Relaxed surfaces of CeNbO4 (I41/amd)

Miller indices refer to the conventional cell with roughly a = 7.6 Å, c = 6.7 Å. A slab's termination, or an adsorbate's site, needn't be the most stable one. Unless it was free, the lattice is the bulk crystal's, which may come from another functional.

A (101) slab (6 Ce, 6 Nb and 24 O atoms, net moment 6 μB), relaxed in r2SCAN:
36
Lattice="6.3219 0 0 -1.855 6.0436 0 0 0 29.5009" pbc="T T F"
Ce 1.649 1.117 8.107
O 3.316 2.69 8.106
O -1.221 5.106 8.106
O 1.694 5.757 8.599
O -0.085 2.399 8.927
Nb 4.733 3.51 8.938
O 1.932 0.908 10.432
Nb 1.591 5.833 10.397
O 4.562 3.637 10.794
O 4.964 0.415 11.252
O 1.438 4.198 11.252
Ce 0.231 2.166 11.617
Ce 3.46 4.452 12.828
O 0.645 0.122 13.235
O 2.306 2.369 13.235
O -0.883 2.989 13.539
O 1.763 5.705 14.046
Nb 2.137 0.757 14.112
Nb 5.283 3.104 15.389
O 3.802 4.199 15.455
O 1.982 0.872 15.962
O 5.114 1.492 16.266
O 0.453 3.739 16.266
Ce 2.105 5.453 16.673
Ce 0.867 1.695 17.884
O 2.456 3.445 18.248
O 4.127 5.707 18.248
O 2.858 0.224 18.707
O -0.834 2.953 19.069
Nb 3.974 4.072 19.104
Nb 2.687 0.35 20.563
O 1.183 1.462 20.574
O 3.871 4.148 20.902
O 4.104 1.17 21.395
Ce -0.551 2.744 21.394
O 0.464 4.799 21.395

A (310) slab (10 Ce, 10 Nb and 40 O atoms, net moment 10 μB), relaxed in r2SCAN:
60
Lattice="6.849 0 0 -3.4245 11.8825 0 0 0 28.9223" pbc="T T F"
O -0.595 8.639 7.904
O 2.222 9.973 8.558
Nb 0.827 8.888 9.044
O 0.41 4.873 9.09
Ce 4.243 8.811 9.198
O 1.985 7.461 9.476
O 4.696 6.603 9.75
O 6.383 1.335 10.295
Nb -0.88 5.308 10.262
Ce 2.459 5.332 10.367
O -0.274 9.422 10.469
O 4.734 3.968 10.657
O 2.102 3.041 10.939
O 3.795 9.614 11.348
Nb 0.845 1.758 11.458
Ce 4.344 1.805 11.558
O 0.289 5.757 11.647
O 2.091 0.416 11.836
O 1.37 11.429 12.285
O 3.037 6.084 12.534
Ce -0.839 10.115 12.657
Nb 2.575 10.087 12.674
O -0.318 2.251 12.836
O 1.372 8.769 13.145
O -1.385 7.844 13.412
O 3.793 2.537 13.726
Ce 0.817 6.539 13.861
Nb 4.26 6.526 13.858
O 3.782 10.533 13.989
O -1.387 5.203 14.305
O 1.387 4.303 14.617
O -0.357 10.856 14.934
Ce -0.817 2.967 15.061
Nb 2.589 2.98 15.064
O 3.056 6.969 15.196
O 1.385 1.662 15.51
O 5.477 0.737 15.777
O 0.318 7.255 16.086
Nb 0.85 11.302 16.248
Ce -2.586 11.273 16.266
O 3.812 3.422 16.388
O 2.055 9.959 16.637
O -2.091 9.09 17.087
O -0.289 3.749 17.275
Ce 2.505 7.701 17.364
Nb -0.845 7.748 17.464
O -0.371 11.775 17.574
O 4.747 6.465 17.984
O 2.115 5.538 18.265
O 0.274 0.084 18.453
Ce 4.39 4.174 18.555
O 0.466 8.171 18.627
Nb 0.88 4.198 18.661
O 2.153 2.903 19.172
O 4.864 2.045 19.446
Ce 2.606 0.695 19.725
O -0.41 4.633 19.833
Nb 6.022 0.618 19.878
O 1.202 11.415 20.365
O 0.595 0.867 21.018
